Relaxed structures: P63/mmc InGaO3(0001) on P-3m1 Nd2O3(0001)

4 cells of InGaO3(0001) on 3 of Nd2O3(0001), with [2-1-10] along [1-100]; the film is strained by +0.1% and +0.1% in the plane and +0.0% along its normal. The learned potential PET-MAD placed the film on the substrate, for up to three pairs of terminations. DFT then relaxed up to 6 Å on each side of the interface, with the rest of the substrate held and the rest of the film rigid, and the same atoms of each slab alone.

The interface (12 Ga, 12 In, 24 Nd and 72 O atoms), relaxed in r2SCAN+rVV10:
120
Lattice="0 6.6531 0 -5.7618 -3.3266 0 0 0 57.6" pbc="T T F"
O -3.842 2.216 7.164
O -0.001 2.216 7.164
O -1.921 5.543 7.164
Nd -1.922 1.106 7.847
Nd -3.842 4.432 7.847
Nd -0.001 4.432 7.847
O -5.758 -3.32 9.415
O -3.838 0.006 9.415
O -1.917 3.333 9.415
Nd -1.923 -1.11 10.948
Nd -3.843 2.217 10.948
Nd -0.002 2.217 10.948
O -3.839 -2.217 11.643
O -5.76 1.11 11.643
O -1.919 1.11 11.643
O -1.921 -1.109 13.454
O -3.841 2.218 13.454
O 0 2.218 13.454
Nd -3.841 -2.218 14.096
Nd -1.921 1.109 14.096
Nd 0 4.435 14.096
O -3.841 0 15.573
O 0 0 15.573
O -1.921 3.327 15.573
Nd -1.921 -1.109 17.051
Nd -3.841 2.218 17.051
Nd 0 2.218 17.051
O -3.841 -2.218 17.693
O -1.921 1.109 17.693
O 0 4.435 17.693
O -1.921 -1.109 19.437
O -3.841 2.218 19.437
O 0 2.218 19.437
Nd -3.841 -2.218 20.08
Nd -1.921 1.109 20.08
Nd 0 4.435 20.08
O -3.841 0 21.557
O 0 0 21.557
O -1.921 3.327 21.557
Nd -1.921 -1.109 23.034
Nd -3.841 2.218 23.034
Nd 0 2.218 23.034
O -3.841 -2.218 23.677
O -1.921 1.109 23.677
O 0 4.435 23.677
O -0.039 2.198 25.448
O -1.916 -1.052 25.472
O -3.793 2.186 25.454
Nd -5.753 1.11 26.071
Nd -1.905 1.125 26.139
Nd -3.843 4.433 26.097
O -5.463 3.125 27.624
O -1.959 3.672 27.638
O -4.149 -0.214 27.661
O -1.879 1.127 28.651
Nd -1.791 5.564 29.007
Nd -5.752 -0.974 29.146
Nd -3.855 2.226 29.095
O -5.708 1.152 29.884
O -4.008 -2.231 30.171
O -2.351 2.537 31.145
O -2.184 -0.627 31.369
Ga -2.945 4.279 31.665
Ga -2.077 1.028 32.152
O -0.784 1.943 33.391
O -3.37 4.023 33.483
O -3.326 0.691 33.574
O -0.538 5.549 33.635
In -5.35 -2.757 34.538
In -5.324 0.617 34.495
In -2.418 -1.038 34.658
In -2.45 2.292 34.788
O -4.425 -1.033 35.583
O -1.485 0.603 35.726
O -4.372 2.294 35.676
O -1.462 3.918 35.679
O -5.337 -2.713 37.622
O -2.456 -1.05 37.622
Ga -4.377 -1.05 37.621
O -5.337 0.613 37.622
Ga -1.496 0.613 37.621
Ga -4.377 2.277 37.621
O -2.456 2.277 37.622
Ga -1.496 3.94 37.621
O -4.377 -1.049 39.576
O -1.496 0.615 39.576
O -4.377 2.278 39.576
O -1.496 3.941 39.576
In -5.336 -2.713 40.626
In -2.455 -1.049 40.626
In -5.336 0.614 40.626
In -2.455 2.277 40.626
O -3.415 0.613 41.676
O -0.534 2.276 41.676
O -3.415 3.939 41.676
O -0.534 5.602 41.676
O -5.335 -2.714 43.632
O -2.454 -1.051 43.632
O -5.335 0.613 43.632
Ga -3.415 0.614 43.632
O -2.454 2.276 43.632
Ga -0.534 2.277 43.632
Ga -3.415 3.94 43.632
Ga -0.534 5.603 43.632
O -0.521 2.276 45.549
O -0.521 5.603 45.549
O -3.431 0.612 45.625
O -3.431 3.938 45.625
In -5.371 -2.714 46.553
In -5.371 0.612 46.553
In -2.406 -1.05 46.709
In -2.406 2.276 46.709
O -1.447 0.614 47.661
O -1.447 3.94 47.661
O -4.425 -1.05 47.751
O -4.425 2.277 47.751
Ga -4.818 -1.049 49.529
Ga -4.818 2.277 49.529
O -4.893 -2.713 50.228
O -4.893 0.614 50.228

The strained slab of P63/mmc InGaO3(0001) alone (12 Ga, 12 In and 36 O atoms), relaxed in r2SCAN+rVV10:
60
Lattice="0 6.6531 0 -5.7618 -3.3266 0 0 0 33.6" pbc="T T F"
O -2.842 -1.022 7.222
O -2.842 2.305 7.223
Ga -2.908 0.642 7.915
Ga -2.908 3.968 7.915
O -3.33 0.643 9.682
O -3.33 3.969 9.682
O -0.551 2.307 9.758
O -0.551 5.633 9.759
In -5.349 -2.683 10.716
In -5.349 0.643 10.716
In -2.384 -1.02 10.881
In -2.384 2.306 10.881
O -4.326 -1.02 11.803
O -4.326 2.306 11.803
O -1.468 0.643 11.88
O -1.468 3.97 11.88
O -5.293 -2.683 13.796
Ga -4.333 -1.02 13.795
O -2.413 -1.02 13.796
O -5.293 0.643 13.796
Ga -1.453 0.643 13.795
Ga -4.333 2.307 13.795
O -2.413 2.307 13.796
Ga -1.453 3.97 13.795
O -4.333 -1.019 15.75
O -1.452 0.645 15.75
O -4.333 2.308 15.75
O -1.452 3.971 15.75
In -5.293 -2.683 16.8
In -2.412 -1.019 16.8
In -5.293 0.644 16.8
In -2.412 2.307 16.8
O -3.372 0.643 17.85
O -0.491 2.306 17.85
O -3.372 3.969 17.85
O -0.491 5.632 17.85
O -5.292 -2.684 19.806
O -2.411 -1.021 19.806
O -5.292 0.643 19.806
Ga -3.372 0.643 19.806
O -2.411 2.306 19.806
Ga -0.491 2.307 19.806
Ga -3.372 3.97 19.806
Ga -0.491 5.633 19.806
O -0.477 2.306 21.723
O -0.477 5.633 21.723
O -3.387 0.642 21.799
O -3.387 3.968 21.799
In -5.327 -2.684 22.727
In -5.327 0.642 22.727
In -2.362 -1.02 22.884
In -2.362 2.306 22.884
O -1.403 0.644 23.835
O -1.403 3.97 23.835
O -4.382 -1.02 23.925
O -4.382 2.307 23.925
Ga -4.775 -1.019 25.704
Ga -4.775 2.307 25.704
O -4.849 -2.683 26.402
O -4.849 0.644 26.402
